Relaxed structures: F-43m SiGe(110) on P6322 CaTa4O11(11-20)

6 cells of SiGe(110) on 1 of CaTa4O11(11-20), with [001] along [1-100]; the film is strained by +4.6% and −2.9% in the plane and +0.2% along its normal. The learned potential PET-MAD placed the film on the substrate, for up to three pairs of terminations. DFT then relaxed up to 6 Å on each side of the interface, with the rest of the substrate held and the rest of the film rigid, and the same atoms of each slab alone.

The interface (Ca12Ge72H12O132Si72Ta48), relaxed in r2SCAN+rVV10:
348
Lattice="10.7429 0 0 0 12.2757 0 0 0 56" pbc="T T F"
O 5.37 0.006 6.592
O 3.036 1.627 6.684
O 7.697 10.645 6.689
O 2.901 10.46 7.146
O 7.832 1.821 7.155
Ta 3.602 0.031 7.289
Ta 7.137 12.245 7.291
O 10.485 1.807 7.411
O 0.252 10.463 7.41
O 4.649 6.042 7.782
O 6.097 6.24 7.782
Ta 10.742 12.272 7.92
Ca 1.851 3.229 8.15
O 1.816 5.648 8.215
O 8.926 6.63 8.214
Ca 8.885 9.044 8.152
O 1.81 0.277 8.364
Ta 8.912 2.917 8.37
Ta 1.831 9.356 8.367
O 8.928 11.999 8.368
O 10.365 4.225 8.523
O 0.378 8.052 8.525
O 7.659 4.176 8.994
O 3.086 8.096 8.986
O 4.067 0.08 9.132
Ta 0.002 6.137 9.101
O 6.657 12.199 9.125
Ta 3.465 6.107 9.32
Ta 7.286 6.167 9.32
O 3.392 4.188 9.787
O 7.35 8.088 9.788
O 8.831 1.957 9.935
O 1.916 10.316 9.932
O 0.001 12.274 9.904
O 5.372 6.136 10.078
Ta 2.008 0.11 10.368
O 2.268 1.956 10.355
O 8.469 10.322 10.359
Ta 8.736 12.165 10.371
O 9.465 6.08 10.587
O 1.272 6.192 10.59
Ta 5.371 0 10.653
O 5.07 1.913 10.828
O 5.671 10.361 10.83
O 7.213 5.664 11.335
O 3.528 6.615 11.333
O 7.167 0.5 11.387
Ta 3.614 3.138 11.423
Ta 7.125 9.136 11.424
O 3.574 11.776 11.389
Ca 7.158 3.138 11.495
Ca 3.582 9.139 11.496
O 1.324 0.019 12.137
O 5.093 4.186 12.066
O 5.646 8.091 12.067
O 9.418 12.26 12.139
Ta 5.371 6.138 12.254
O 2.318 4.222 12.384
O 8.425 8.054 12.384
Ta 1.932 6.138 12.499
Ta 8.811 6.138 12.499
O 5.371 0 12.949
O 8.717 4.222 12.891
O 0 6.138 12.92
O 2.026 8.054 12.891
O 3.346 1.916 12.977
O 7.397 10.359 12.977
Ta 3.439 0 13.37
Ta 7.303 0 13.37
O 7.69 1.916 13.485
O 3.053 10.359 13.485
Ta 0 0 13.615
O 4.041 6.138 13.717
O 6.702 6.138 13.717
O 10.45 1.916 13.892
O 0.293 10.359 13.892
O 1.79 0.428 14.485
Ca 1.79 3.069 14.485
Ta 8.952 3.069 14.485
O 1.79 5.71 14.485
O 8.952 6.566 14.485
Ta 1.79 9.207 14.485
Ca 8.952 9.207 14.485
O 8.952 11.848 14.485
O 10.45 4.222 15.078
O 0.293 8.054 15.078
O 4.041 0 15.253
O 6.702 0 15.253
Ta 0 6.138 15.355
O 7.69 4.222 15.485
O 3.053 8.054 15.485
Ta 3.439 6.138 15.6
Ta 7.303 6.138 15.6
O 3.346 4.222 15.993
O 5.371 6.138 16.021
O 7.397 8.054 15.993
O 0 0 16.05
O 8.717 1.916 16.079
O 2.026 10.359 16.079
Ta 1.932 0 16.471
Ta 8.811 0 16.471
O 2.318 1.916 16.586
O 8.425 10.359 16.586
Ta 5.371 0 16.716
O 1.33 6.138 16.818
O 9.413 6.138 16.818
O 5.079 1.916 16.993
O 5.664 10.359 16.993
O 7.162 0.428 17.586
Ta 3.581 3.069 17.586
Ca 7.162 3.069 17.586
O 7.162 5.71 17.586
O 3.581 6.566 17.586
Ca 3.581 9.207 17.586
Ta 7.162 9.207 17.586
O 3.581 11.848 17.586
O 5.079 4.222 18.179
O 5.664 8.054 18.179
O 1.33 0 18.354
O 9.413 0 18.354
Ta 5.371 6.138 18.456
O 2.318 4.222 18.587
O 8.425 8.054 18.587
Ta 1.932 6.138 18.702
Ta 8.811 6.138 18.702
O 8.717 4.222 19.094
O 0 6.138 19.122
O 2.026 8.054 19.094
O 5.371 0 19.152
O 3.346 1.916 19.18
O 7.397 10.359 19.18
Ta 3.439 0 19.572
Ta 7.303 0 19.572
O 7.748 1.911 19.656
O 3.063 10.363 19.687
Ta 10.701 0.004 19.79
O 4.029 6.123 19.896
O 6.697 6.128 19.922
O 10.507 1.919 20.092
O 0.295 10.391 20.12
O 1.752 0.388 20.692
Ta 8.98 3.03 20.706
Ca 1.795 3.096 20.716
O 1.786 5.726 20.716
O 8.94 6.551 20.659
Ta 1.789 9.201 20.71
Ca 8.978 9.28 20.696
O 9.012 11.944 20.854
O 0.252 8.079 21.221
O 6.516 0.117 21.311
O 10.45 4.229 21.257
O 3.982 0.099 21.465
Ta 10.713 6.146 21.498
O 7.653 4.162 21.645
O 3.025 8.019 21.709
Ta 3.507 6.101 21.771
Ta 7.322 6.11 21.814
O 7.462 8.063 22.114
O 5.388 6.097 22.181
O 2.075 10.367 22.239
O 3.349 4.269 22.263
O 8.913 1.92 22.358
Ta 2.157 0.056 22.617
O 2.192 1.993 22.799
O 0.242 12.263 22.829
Ta 5.418 0.172 22.907
O 9.19 6.04 22.922
O 8.541 10.446 22.952
Ta 9.027 0.044 23.08
O 1.01 6.27 23.081
O 5.749 10.532 23.245
O 4.961 2.004 23.375
Ca 7.108 2.927 23.601
O 7.202 0.52 23.688
Ta 7.161 9.241 23.702
Ca 3.687 9.429 23.651
O 3.53 6.589 23.816
O 3.564 11.908 23.84
O 7.066 5.543 23.864
Ta 3.226 3.161 24.034
O 5.625 8.089 23.961
O 2.14 4.556 24.593
Ta 5.313 6.293 24.589
O 8.238 8.011 24.748
Ta 8.792 6.193 24.825
Ta 1.815 6.624 24.792
O 4.782 4.185 25.029
O 9.555 12.226 24.956
O 2.101 8.536 25.137
O 10.523 7.076 25.324
O 2.641 2.053 25.43
O 9.6 4.528 25.47
Si 10.596 12.017 26.222
Ge 6.814 1.813 26.398
Ge 6.516 9.908 26.354
Ge 1.161 9.685 26.498
Ge 1.197 1.847 26.559
Si 5.452 3.835 26.604
Si 10.595 3.962 26.696
Si 5.223 7.748 26.709
Si 5.463 12.065 26.706
Ge 6.828 5.851 26.793
Si 10.726 7.654 26.97
Ge 1.375 5.749 27.155
Si 7.835 9.956 28.404
Ge 9.304 11.93 28.399
Si 7.917 1.695 28.511
Ge 3.984 3.737 28.541
Si 2.611 9.911 28.491
Ge 3.917 11.983 28.5
Si 2.558 1.739 28.576
Ge 9.265 3.702 28.656
Ge 3.93 7.849 28.674
Ge 9.112 7.893 28.66
Si 8.004 5.769 28.793
Si 2.779 5.762 28.936
Ge 6.628 1.655 30.54
Si 5.306 3.688 30.547
Si 10.64 7.882 30.54
Ge 1.236 9.916 30.501
Ge 6.619 9.955 30.505
Si 5.238 11.948 30.536
Si 10.615 11.934 30.471
Ge 1.221 1.694 30.557
Si 10.662 3.732 30.582
Ge 6.525 5.789 30.627
Si 5.316 7.907 30.593
Ge 1.174 5.802 30.651
Si 2.596 1.71 32.516
Si 7.968 1.71 32.516
Ge 3.905 3.756 32.517
Ge 9.277 3.756 32.517
Si 2.596 5.802 32.516
Si 7.968 5.802 32.516
Ge 3.905 7.848 32.517
Ge 9.277 7.848 32.517
Si 2.596 9.894 32.516
Si 7.968 9.894 32.516
Ge 3.905 11.94 32.517
Ge 9.277 11.94 32.517
Ge 1.22 1.71 34.476
Ge 6.591 1.71 34.476
Si 5.282 3.756 34.476
Si 10.653 3.756 34.476
Ge 1.22 5.802 34.476
Ge 6.591 5.802 34.476
Si 5.282 7.848 34.476
Si 10.653 7.848 34.476
Ge 1.22 9.894 34.476
Ge 6.591 9.894 34.476
Si 5.282 11.94 34.476
Si 10.653 11.94 34.476
Si 2.596 1.71 36.435
Si 7.968 1.71 36.435
Ge 3.905 3.756 36.436
Ge 9.277 3.756 36.436
Si 2.596 5.802 36.435
Si 7.968 5.802 36.435
Ge 3.905 7.848 36.436
Ge 9.277 7.848 36.436
Si 2.596 9.894 36.435
Si 7.968 9.894 36.435
Ge 3.905 11.94 36.436
Ge 9.277 11.94 36.436
Ge 1.22 1.71 38.395
Ge 6.591 1.71 38.395
Si 5.282 3.756 38.394
Si 10.653 3.756 38.394
Ge 1.22 5.802 38.395
Ge 6.591 5.802 38.395
Si 5.282 7.848 38.394
Si 10.653 7.848 38.394
Ge 1.22 9.894 38.395
Ge 6.591 9.894 38.395
Si 5.282 11.94 38.394
Si 10.653 11.94 38.394
Si 2.596 1.71 40.354
Si 7.968 1.71 40.354
Ge 3.905 3.756 40.354
Ge 9.277 3.756 40.354
Si 2.596 5.802 40.354
Si 7.968 5.802 40.354
Ge 3.905 7.848 40.354
Ge 9.277 7.848 40.354
Si 2.596 9.894 40.354
Si 7.968 9.894 40.354
Ge 3.905 11.94 40.354
Ge 9.277 11.94 40.354
Ge 1.22 1.71 42.313
Ge 6.591 1.71 42.313
Si 5.282 3.756 42.313
Si 10.653 3.756 42.313
Ge 1.22 5.802 42.313
Ge 6.591 5.802 42.313
Si 5.282 7.848 42.313
Si 10.653 7.848 42.313
Ge 1.22 9.894 42.313
Ge 6.591 9.894 42.313
Si 5.282 11.94 42.313
Si 10.653 11.94 42.313
Si 2.595 1.715 44.273
Si 7.967 1.715 44.273
Ge 3.909 3.76 44.272
Ge 9.28 3.76 44.272
Si 2.595 5.806 44.273
Si 7.967 5.806 44.273
Ge 3.909 7.852 44.272
Ge 9.28 7.852 44.272
Si 2.595 9.898 44.273
Si 7.967 9.898 44.273
Ge 3.909 11.944 44.272
Ge 9.28 11.944 44.272
Ge 1.224 1.717 46.23
Ge 6.595 1.717 46.23
Si 5.284 3.763 46.232
Si 10.656 3.763 46.232
Ge 1.224 5.809 46.23
Ge 6.595 5.809 46.23
Si 5.284 7.855 46.232
Si 10.656 7.855 46.232
Ge 1.224 9.901 46.23
Ge 6.595 9.901 46.23
Si 5.284 11.947 46.232
Si 10.656 11.947 46.232
Si 2.607 1.722 48.175
Si 7.978 1.722 48.175
Ge 3.89 3.768 48.164
Ge 9.262 3.768 48.164
Si 2.607 5.814 48.175
Si 7.978 5.814 48.175
Ge 3.89 7.86 48.164
Ge 9.262 7.86 48.164
Si 2.607 9.906 48.175
Si 7.978 9.906 48.175
Ge 3.89 11.952 48.164
Ge 9.262 11.952 48.164
H 1.711 1.723 49.371
H 7.083 1.723 49.371
H 4.801 3.77 49.404
H 10.173 3.77 49.404
H 1.711 5.815 49.371
H 7.083 5.815 49.371
H 4.801 7.862 49.404
H 10.173 7.862 49.404
H 1.711 9.907 49.371
H 7.083 9.907 49.371
H 4.801 11.954 49.404
H 10.173 11.954 49.404

The strained slab of F-43m SiGe(110) alone (Ge72H12Si72), relaxed in r2SCAN+rVV10:
156
Lattice="10.7429 0 0 0 12.2757 0 0 0 38.4" pbc="T T F"
Ge 1.439 1.694 7.681
Ge 6.81 1.695 7.681
Ge 1.438 5.786 7.681
Ge 6.81 5.787 7.681
Ge 1.438 9.878 7.681
Ge 6.811 9.878 7.681
Si 0.326 3.741 8.431
Si 5.697 3.741 8.431
Si 0.325 7.832 8.431
Si 5.697 7.833 8.431
Si 0.326 11.924 8.431
Si 5.698 11.924 8.431
Si 2.553 1.694 9.857
Si 7.925 1.694 9.857
Ge 3.871 3.74 9.925
Ge 9.243 3.74 9.925
Si 2.553 5.786 9.857
Si 7.925 5.786 9.856
Ge 3.872 7.832 9.925
Ge 9.243 7.832 9.926
Si 2.553 9.878 9.857
Si 7.924 9.878 9.857
Ge 3.872 11.924 9.925
Ge 9.243 11.924 9.925
Ge 1.234 1.693 11.869
Ge 6.605 1.694 11.869
Si 5.283 3.74 11.891
Si 10.654 3.74 11.892
Ge 1.233 5.786 11.869
Ge 6.606 5.785 11.869
Si 5.283 7.831 11.892
Si 10.654 7.832 11.892
Ge 1.233 9.878 11.87
Ge 6.604 9.877 11.87
Si 5.283 11.924 11.892
Si 10.654 11.924 11.892
Si 2.59 1.692 13.85
Si 7.962 1.692 13.85
Si 2.59 5.784 13.85
Si 7.962 5.784 13.85
Si 2.59 9.876 13.85
Si 7.962 9.876 13.85
Ge 3.9 3.738 13.85
Ge 9.271 3.738 13.85
Ge 3.9 7.83 13.85
Ge 9.271 7.83 13.85
Ge 3.9 11.922 13.85
Ge 9.271 11.922 13.85
Ge 1.214 1.692 15.809
Ge 6.585 1.692 15.809
Si 5.276 3.738 15.809
Si 10.648 3.738 15.809
Ge 1.214 5.784 15.809
Ge 6.585 5.784 15.809
Si 5.276 7.83 15.809
Si 10.648 7.83 15.809
Ge 1.214 9.876 15.809
Ge 6.585 9.876 15.809
Si 5.276 11.922 15.809
Si 10.648 11.922 15.809
Si 2.59 1.692 17.768
Si 7.962 1.692 17.768
Ge 3.9 3.738 17.769
Ge 9.271 3.738 17.769
Si 2.59 5.784 17.768
Si 7.962 5.784 17.768
Ge 3.9 7.83 17.769
Ge 9.271 7.83 17.769
Si 2.59 9.876 17.768
Si 7.962 9.876 17.768
Ge 3.9 11.922 17.769
Ge 9.271 11.922 17.769
Ge 1.214 1.692 19.728
Ge 6.585 1.692 19.728
Si 5.276 3.738 19.727
Si 10.648 3.738 19.727
Ge 1.214 5.784 19.728
Ge 6.585 5.784 19.728
Si 5.276 7.83 19.727
Si 10.648 7.83 19.727
Ge 1.214 9.876 19.728
Ge 6.585 9.876 19.728
Si 5.276 11.922 19.727
Si 10.648 11.922 19.727
Si 2.59 1.692 21.687
Si 7.962 1.692 21.687
Ge 3.9 3.738 21.687
Ge 9.271 3.738 21.687
Si 2.59 5.784 21.687
Si 7.962 5.784 21.687
Ge 3.9 7.83 21.687
Ge 9.271 7.83 21.687
Si 2.59 9.876 21.687
Si 7.962 9.876 21.687
Ge 3.9 11.922 21.687
Ge 9.271 11.922 21.687
Ge 1.214 1.692 23.646
Ge 6.585 1.692 23.646
Si 5.276 3.738 23.646
Si 10.648 3.738 23.646
Ge 1.214 5.784 23.646
Ge 6.585 5.784 23.646
Si 5.276 7.83 23.646
Si 10.648 7.83 23.646
Ge 1.214 9.876 23.646
Ge 6.585 9.876 23.646
Si 5.276 11.922 23.646
Si 10.648 11.922 23.646
Si 2.59 1.697 25.606
Si 7.961 1.697 25.606
Ge 3.903 3.742 25.605
Ge 9.274 3.742 25.605
Si 2.59 5.789 25.606
Si 7.961 5.789 25.606
Ge 3.903 7.834 25.605
Ge 9.274 7.834 25.605
Si 2.59 9.881 25.606
Si 7.961 9.881 25.606
Ge 3.903 11.926 25.605
Ge 9.274 11.926 25.605
Ge 1.218 1.699 27.564
Ge 6.589 1.699 27.564
Si 5.278 3.745 27.565
Si 10.65 3.745 27.565
Ge 1.218 5.791 27.564
Ge 6.589 5.791 27.564
Si 5.278 7.837 27.565
Si 10.65 7.837 27.565
Ge 1.218 9.883 27.564
Ge 6.589 9.883 27.564
Si 5.278 11.929 27.565
Si 10.65 11.929 27.565
Si 2.601 1.704 29.508
Si 7.972 1.704 29.508
Ge 3.885 3.75 29.497
Ge 9.256 3.75 29.497
Si 2.601 5.796 29.508
Si 7.972 5.796 29.508
Ge 3.885 7.842 29.497
Ge 9.256 7.842 29.497
Si 2.601 9.888 29.508
Si 7.972 9.888 29.508
Ge 3.885 11.934 29.497
Ge 9.256 11.934 29.497
H 1.705 1.705 30.704
H 7.077 1.705 30.704
H 4.795 3.752 30.737
H 10.167 3.752 30.737
H 1.705 5.797 30.704
H 7.077 5.797 30.704
H 4.795 7.844 30.737
H 10.167 7.844 30.737
H 1.705 9.889 30.704
H 7.077 9.889 30.704
H 4.795 11.936 30.737
H 10.167 11.936 30.737

The interface (Ca12Ge72H12O132Si72Ta48), relaxed in r2SCAN+rVV10:
348
Lattice="10.7429 0 0 0 12.2757 0 0 0 57.6" pbc="T T F"
O 1.983 4.769 7.067
O 8.697 7.563 7.128
O 2.785 1.218 7.708
O 7.842 10.995 7.768
O 8.667 4.186 8.041
O 1.931 8.107 8.059
O 5.326 0.01 8.235
Ta 8.698 6.116 8.194
Ta 1.929 6.174 8.187
Ca 1.54 2.941 8.385
O 10.681 6.133 8.495
Ca 9.132 9.335 8.514
O 7.667 1.763 8.653
O 2.982 10.507 8.677
Ta 7.121 0.006 8.828
O 10.337 1.727 8.776
O 0.325 10.58 8.812
Ta 3.526 12.258 8.823
O 6.87 6.218 8.928
O 3.664 6.14 9.054
Ta 10.719 0.029 9.489
Ta 8.74 3.124 9.687
Ta 1.848 9.158 9.704
O 1.789 0.527 9.907
O 1.652 5.329 9.947
O 8.907 11.811 9.909
O 8.924 6.783 10.013
O 10.189 4.198 10.334
O 0.397 8.047 10.315
O 4.022 0.112 10.731
O 7.52 4.226 10.678
O 3.058 8.116 10.743
O 6.646 12.14 10.716
Ta 10.678 6.1 10.752
Ta 7.062 6.22 10.825
Ta 3.285 6.057 10.957
O 5.243 6.164 11.212
O 8.643 1.877 11.272
O 1.964 10.438 11.277
O 3.452 4.225 11.426
O 7.225 8.051 11.387
O 10.72 0.056 11.475
Ta 2.003 0.028 11.897
Ta 8.716 12.262 11.902
O 8.379 10.402 12.032
O 2.342 1.89 12.054
O 1.395 6.212 12.142
Ta 5.355 12.267 12.196
O 9.559 6.038 12.295
O 5.101 1.914 12.443
O 5.634 10.356 12.458
Ca 7.159 3.143 12.94
O 7.147 5.731 12.903
Ca 3.574 9.15 12.945
O 7.152 0.492 12.996
Ta 3.578 3.072 12.966
O 3.589 6.582 12.961
Ta 7.166 9.179 12.952
O 3.57 11.773 12.998
O 5.079 4.222 13.577
O 5.664 8.054 13.577
O 1.33 0 13.752
O 9.413 0 13.752
Ta 5.371 6.138 13.854
O 2.318 4.222 13.984
O 8.425 8.054 13.984
Ta 1.932 6.138 14.1
Ta 8.811 6.138 14.1
O 5.371 0 14.549
O 8.717 4.222 14.492
O 0 6.138 14.52
O 2.026 8.054 14.492
O 3.346 1.916 14.578
O 7.397 10.359 14.578
Ta 3.439 0 14.97
Ta 7.303 0 14.97
O 7.69 1.916 15.085
O 3.053 10.359 15.085
Ta 0 0 15.215
O 4.041 6.138 15.317
O 6.702 6.138 15.317
O 10.45 1.916 15.492
O 0.293 10.359 15.492
O 1.79 0.428 16.085
Ca 1.79 3.069 16.085
Ta 8.952 3.069 16.085
O 1.79 5.71 16.085
O 8.952 6.566 16.085
Ta 1.79 9.207 16.085
Ca 8.952 9.207 16.085
O 8.952 11.848 16.085
O 10.45 4.222 16.678
O 0.293 8.054 16.678
O 4.041 0 16.853
O 6.702 0 16.853
Ta 0 6.138 16.955
O 7.69 4.222 17.086
O 3.053 8.054 17.086
Ta 3.439 6.138 17.201
Ta 7.303 6.138 17.201
O 3.346 4.222 17.593
O 5.371 6.138 17.621
O 7.397 8.054 17.593
O 0 0 17.651
O 8.717 1.916 17.679
O 2.026 10.359 17.679
Ta 1.932 0 18.071
Ta 8.811 0 18.071
O 2.318 1.916 18.186
O 8.425 10.359 18.186
Ta 5.371 0 18.316
O 1.33 6.138 18.419
O 9.413 6.138 18.419
O 5.079 1.916 18.593
O 5.664 10.359 18.593
O 7.162 0.428 19.186
Ta 3.581 3.069 19.186
Ca 7.162 3.069 19.186
O 7.162 5.71 19.186
O 3.581 6.566 19.186
Ca 3.581 9.207 19.186
Ta 7.162 9.207 19.186
O 3.581 11.848 19.186
O 5.079 4.222 19.78
O 5.664 8.054 19.78
O 1.33 0 19.954
O 9.413 0 19.954
Ta 5.371 6.138 20.056
O 2.318 4.222 20.187
O 8.425 8.054 20.187
Ta 1.932 6.138 20.302
Ta 8.811 6.138 20.302
O 10.732 6.125 20.56
O 1.958 8.112 20.648
O 8.758 4.157 20.676
O 3.311 1.908 20.781
O 7.409 10.368 20.789
O 5.364 12.272 20.909
Ta 3.403 0 21.191
Ta 7.294 12.27 21.226
O 7.682 1.877 21.325
O 3.04 10.381 21.294
Ta 10.737 12.263 21.405
O 6.712 6.114 21.505
O 3.997 6.171 21.489
O 10.461 1.892 21.732
O 0.247 10.355 21.687
Ca 1.689 3.144 22.195
O 1.726 5.756 22.233
O 8.976 6.568 22.234
Ca 8.996 9.127 22.215
Ta 1.729 9.184 22.233
O 1.785 0.363 22.336
Ta 8.985 3.087 22.261
O 8.948 11.855 22.333
O 10.403 4.215 22.962
O 0.313 8.07 22.967
O 3.112 8.139 23.14
O 3.97 0.017 23.161
O 7.638 4.167 23.164
O 6.725 12.268 23.24
Ta 7.398 6.094 23.403
Ta 3.319 6.216 23.386
Ta 10.727 6.143 23.474
O 3.319 4.221 23.597
O 7.318 8.088 23.642
O 5.348 6.106 23.748
O 2.053 10.38 23.929
O 0.065 12.234 23.922
O 8.668 1.866 23.986
O 2.236 1.965 24.339
O 5.185 2.083 24.33
Ta 9.024 0.018 24.366
O 8.39 10.379 24.441
Ta 2.074 12.244 24.388
Ta 5.342 0.101 24.559
O 1.432 5.997 24.583
O 9.246 6.288 24.566
O 5.53 10.4 24.782
Ta 3.712 3.02 24.947
Ca 7.096 3.229 25.117
Ta 6.974 9.265 25.053
O 3.59 6.773 25.243
Ca 3.573 9.071 25.152
O 7.097 5.549 25.283
O 3.688 12.053 25.579
O 4.846 4.247 25.869
Ta 5.334 6.134 25.887
O 5.74 8.031 25.911
O 1.255 0.243 26.186
O 6.441 0.708 26.158
O 9.227 12.085 26.218
Ge 3.08 2.667 27.592
Ge 8.586 3.158 27.573
Si 1.834 8.694 27.595
Si 7.579 9.29 27.634
Si 1.825 0.575 27.682
Si 7.14 1.08 27.661
Si 7.029 5.199 27.86
Ge 3.455 6.76 27.89
Ge 8.605 11.474 27.859
Si 2.184 4.796 28.219
Ge 8.402 7.114 28.176
Ge 2.898 10.766 28.227
Ge 5.809 0.928 29.648
Si 9.776 2.932 29.648
Si 4.487 2.972 29.635
Ge 6.013 9.053 29.619
Ge 0.488 0.954 29.676
Ge 0.631 9.149 29.689
Ge 0.434 4.915 29.763
Si 10.077 7.07 29.791
Si 4.653 11.079 29.753
Si 10.024 11.193 29.754
Ge 5.884 4.99 29.914
Si 4.633 7.018 29.904
Si 1.884 0.938 31.649
Si 7.221 0.889 31.644
Ge 8.586 2.889 31.711
Ge 3.212 2.966 31.678
Si 1.894 5 31.706
Ge 8.585 7.022 31.71
Si 1.898 9.128 31.717
Si 7.282 9.071 31.67
Ge 8.576 11.121 31.675
Ge 3.214 11.15 31.707
Si 7.313 4.933 31.769
Ge 3.179 7.085 31.756
Ge 0.524 0.904 33.663
Ge 5.895 0.904 33.663
Si 4.586 2.95 33.662
Si 9.957 2.95 33.662
Ge 0.524 4.996 33.663
Ge 5.895 4.996 33.663
Si 4.586 7.042 33.662
Si 9.957 7.042 33.662
Ge 0.524 9.088 33.663
Ge 5.895 9.088 33.663
Si 4.586 11.134 33.662
Si 9.957 11.134 33.662
Si 1.9 0.904 35.621
Si 7.271 0.904 35.621
Ge 3.209 2.95 35.622
Ge 8.581 2.95 35.622
Si 1.9 4.996 35.621
Si 7.271 4.996 35.621
Ge 3.209 7.042 35.622
Ge 8.581 7.042 35.622
Si 1.9 9.088 35.621
Si 7.271 9.088 35.621
Ge 3.209 11.134 35.622
Ge 8.581 11.134 35.622
Ge 0.524 0.904 37.581
Ge 5.895 0.904 37.581
Si 4.586 2.95 37.581
Si 9.957 2.95 37.581
Ge 0.524 4.996 37.581
Ge 5.895 4.996 37.581
Si 4.586 7.042 37.581
Si 9.957 7.042 37.581
Ge 0.524 9.088 37.581
Ge 5.895 9.088 37.581
Si 4.586 11.134 37.581
Si 9.957 11.134 37.581
Si 1.9 0.904 39.54
Si 7.271 0.904 39.54
Ge 3.209 2.95 39.54
Ge 8.581 2.95 39.54
Si 1.9 4.996 39.54
Si 7.271 4.996 39.54
Ge 3.209 7.042 39.54
Ge 8.581 7.042 39.54
Si 1.9 9.088 39.54
Si 7.271 9.088 39.54
Ge 3.209 11.134 39.54
Ge 8.581 11.134 39.54
Ge 0.524 0.904 41.5
Ge 5.895 0.904 41.5
Si 4.586 2.95 41.499
Si 9.957 2.95 41.499
Ge 0.524 4.996 41.5
Ge 5.895 4.996 41.5
Si 4.586 7.042 41.499
Si 9.957 7.042 41.499
Ge 0.524 9.088 41.5
Ge 5.895 9.088 41.5
Si 4.586 11.134 41.499
Si 9.957 11.134 41.499
Si 1.9 0.904 43.458
Si 7.271 0.904 43.458
Ge 3.209 2.95 43.459
Ge 8.581 2.95 43.459
Si 1.9 4.996 43.458
Si 7.271 4.996 43.458
Ge 3.209 7.042 43.459
Ge 8.581 7.042 43.459
Si 1.9 9.088 43.458
Si 7.271 9.088 43.458
Ge 3.209 11.134 43.459
Ge 8.581 11.134 43.459
Ge 0.527 0.908 45.417
Ge 5.898 0.908 45.417
Si 4.585 2.955 45.418
Si 9.957 2.955 45.418
Ge 0.527 5 45.417
Ge 5.898 5 45.417
Si 4.585 7.047 45.418
Si 9.957 7.047 45.418
Ge 0.527 9.092 45.417
Ge 5.898 9.092 45.417
Si 4.585 11.138 45.418
Si 9.957 11.138 45.418
Si 1.902 0.911 47.378
Si 7.274 0.911 47.378
Ge 3.213 2.957 47.376
Ge 8.585 2.957 47.376
Si 1.902 5.003 47.378
Si 7.274 5.003 47.378
Ge 3.213 7.049 47.376
Ge 8.585 7.049 47.376
Si 1.902 9.095 47.378
Si 7.274 9.095 47.378
Ge 3.213 11.141 47.376
Ge 8.585 11.141 47.376
Ge 0.509 0.916 49.31
Ge 5.88 0.916 49.31
Si 4.596 2.962 49.321
Si 9.968 2.962 49.321
Ge 0.509 5.008 49.31
Ge 5.88 5.008 49.31
Si 4.596 7.054 49.321
Si 9.968 7.054 49.321
Ge 0.509 9.1 49.31
Ge 5.88 9.1 49.31
Si 4.596 11.146 49.321
Si 9.968 11.146 49.321
H 1.42 0.918 50.55
H 6.791 0.918 50.55
H 3.701 2.963 50.517
H 9.072 2.963 50.517
H 1.42 5.01 50.55
H 6.791 5.01 50.55
H 3.701 7.055 50.517
H 9.072 7.055 50.517
H 1.42 9.102 50.55
H 6.791 9.102 50.55
H 3.701 11.147 50.517
H 9.072 11.147 50.517
